Relaxed structures: Pmmn CuTe(001) on Fm-3m Cu(111)

4 cells of CuTe(001) on 9 of Cu(111), with [2-10] along [10-1]; the film is strained by +2.6% and −5.0% in the plane and +1.1% along its normal. The learned potential PET-MAD placed the film on the substrate, for up to three pairs of terminations. DFT then relaxed up to 6 Å on each side of the interface, with the rest of the substrate held and the rest of the film rigid, and the same atoms of each slab alone.

The interface (70 Cu and 16 Te atoms), relaxed in r2SCAN+rVV10:
86
Lattice="7.5718 0 0 -3.7859 6.5574 0 0 0 38.4" pbc="T T F"
Cu 1.262 0.724 7.495
Cu 3.786 0.724 7.495
Cu 6.31 0.724 7.495
Cu 0.001 2.909 7.495
Cu 2.524 2.909 7.495
Cu 5.048 2.909 7.495
Cu -1.261 5.095 7.495
Cu 1.262 5.095 7.495
Cu 3.786 5.095 7.495
Cu 0 1.452 9.523
Cu 2.524 1.452 9.523
Cu 5.048 1.452 9.523
Cu -1.262 3.638 9.523
Cu 1.262 3.638 9.523
Cu 3.786 3.638 9.523
Cu -2.524 5.824 9.523
Cu 0 5.824 9.523
Cu 2.524 5.824 9.523
Cu 0.005 0.002 11.555
Cu 2.529 0.002 11.555
Cu 5.053 0.002 11.555
Cu -1.257 2.188 11.555
Cu 1.267 2.188 11.555
Cu 3.791 2.188 11.555
Cu -2.519 4.374 11.555
Cu 0.005 4.374 11.555
Cu 2.529 4.374 11.555
Cu 1.268 0.737 13.604
Cu 3.791 0.733 13.601
Cu 6.318 0.731 13.604
Cu 0.006 2.918 13.614
Cu 2.529 2.917 13.597
Cu 5.052 2.923 13.604
Cu -1.253 5.103 13.603
Cu 1.266 5.106 13.598
Cu 3.791 5.104 13.607
Cu 5.052 1.473 15.637
Cu -2.525 5.84 15.643
Cu 0 1.465 15.67
Cu 2.528 1.476 15.653
Cu -1.263 3.655 15.665
Cu 1.266 3.658 15.651
Cu 3.778 3.656 15.656
Cu 0.006 5.843 15.651
Cu 2.522 5.833 15.655
Cu 2.517 0.017 17.649
Cu 5.051 0.022 17.669
Cu 7.558 0.014 17.683
Cu -1.253 2.209 17.698
Cu 1.267 2.187 17.692
Cu 3.79 2.208 17.672
Cu -0.018 4.411 17.681
Cu 2.504 4.38 17.715
Cu 5.034 4.381 17.681
Te 0.683 3.392 20.049
Te 5.292 1.69 20.101
Te 3.634 5.112 20.078
Te 2.585 0.128 20.213
Cu 6.36 0.121 21.882
Cu 1.61 1.79 21.908
Cu 4.473 3.409 21.872
Cu -0.251 5.006 21.9
Cu -0.775 2.558 22.207
Cu 2.137 4.242 22.192
Cu -2.629 5.864 22.349
Cu 3.991 0.943 22.365
Te 0.19 0.978 23.994
Te 3.031 2.631 23.991
Te -1.664 4.185 23.994
Te 1.168 5.813 23.991
Te 2.57 0.125 27.262
Te 5.41 1.764 27.262
Te 0.677 3.404 27.262
Te 3.517 5.043 27.262
Cu 6.36 0.127 29.009
Cu 1.627 1.766 29.009
Cu 4.467 3.406 29.009
Cu -0.266 5.045 29.009
Cu 3.993 0.947 29.389
Cu -0.739 2.586 29.389
Cu 2.1 4.226 29.389
Cu -2.632 5.865 29.389
Te 0.202 0.944 31.144
Te 3.042 2.584 31.144
Te -1.69 4.223 31.144
Te 1.149 5.862 31.144

The strained slab of Pmmn CuTe(001) alone (16 Cu and 16 Te atoms), relaxed in r2SCAN+rVV10:
32
Lattice="7.5718 0 0 -3.7859 6.5574 0 0 0 24" pbc="T T F"
Te 2.565 0.138 6.477
Te 5.405 1.778 6.477
Te 0.672 3.417 6.478
Te 3.512 5.056 6.477
Cu 6.351 0.138 8.221
Cu 1.62 1.778 8.22
Cu 4.458 3.417 8.22
Cu -0.272 5.059 8.222
Cu 3.987 0.96 8.613
Cu -0.748 2.598 8.613
Cu 2.093 4.237 8.613
Cu -2.641 5.876 8.612
Te 0.2 0.959 10.347
Te 3.038 2.597 10.348
Te -1.694 4.237 10.347
Te 1.146 5.877 10.348
Te 2.559 0.143 13.586
Te 5.399 1.782 13.586
Te 0.666 3.421 13.586
Te 3.506 5.061 13.586
Cu 6.349 0.144 15.333
Cu 1.616 1.784 15.333
Cu 4.456 3.423 15.333
Cu -0.277 5.062 15.333
Cu 3.982 0.964 15.713
Cu -0.75 2.604 15.713
Cu 2.089 4.243 15.713
Cu -2.643 5.883 15.713
Te 0.192 0.962 17.468
Te 3.031 2.601 17.468
Te -1.701 4.241 17.468
Te 1.138 5.88 17.468
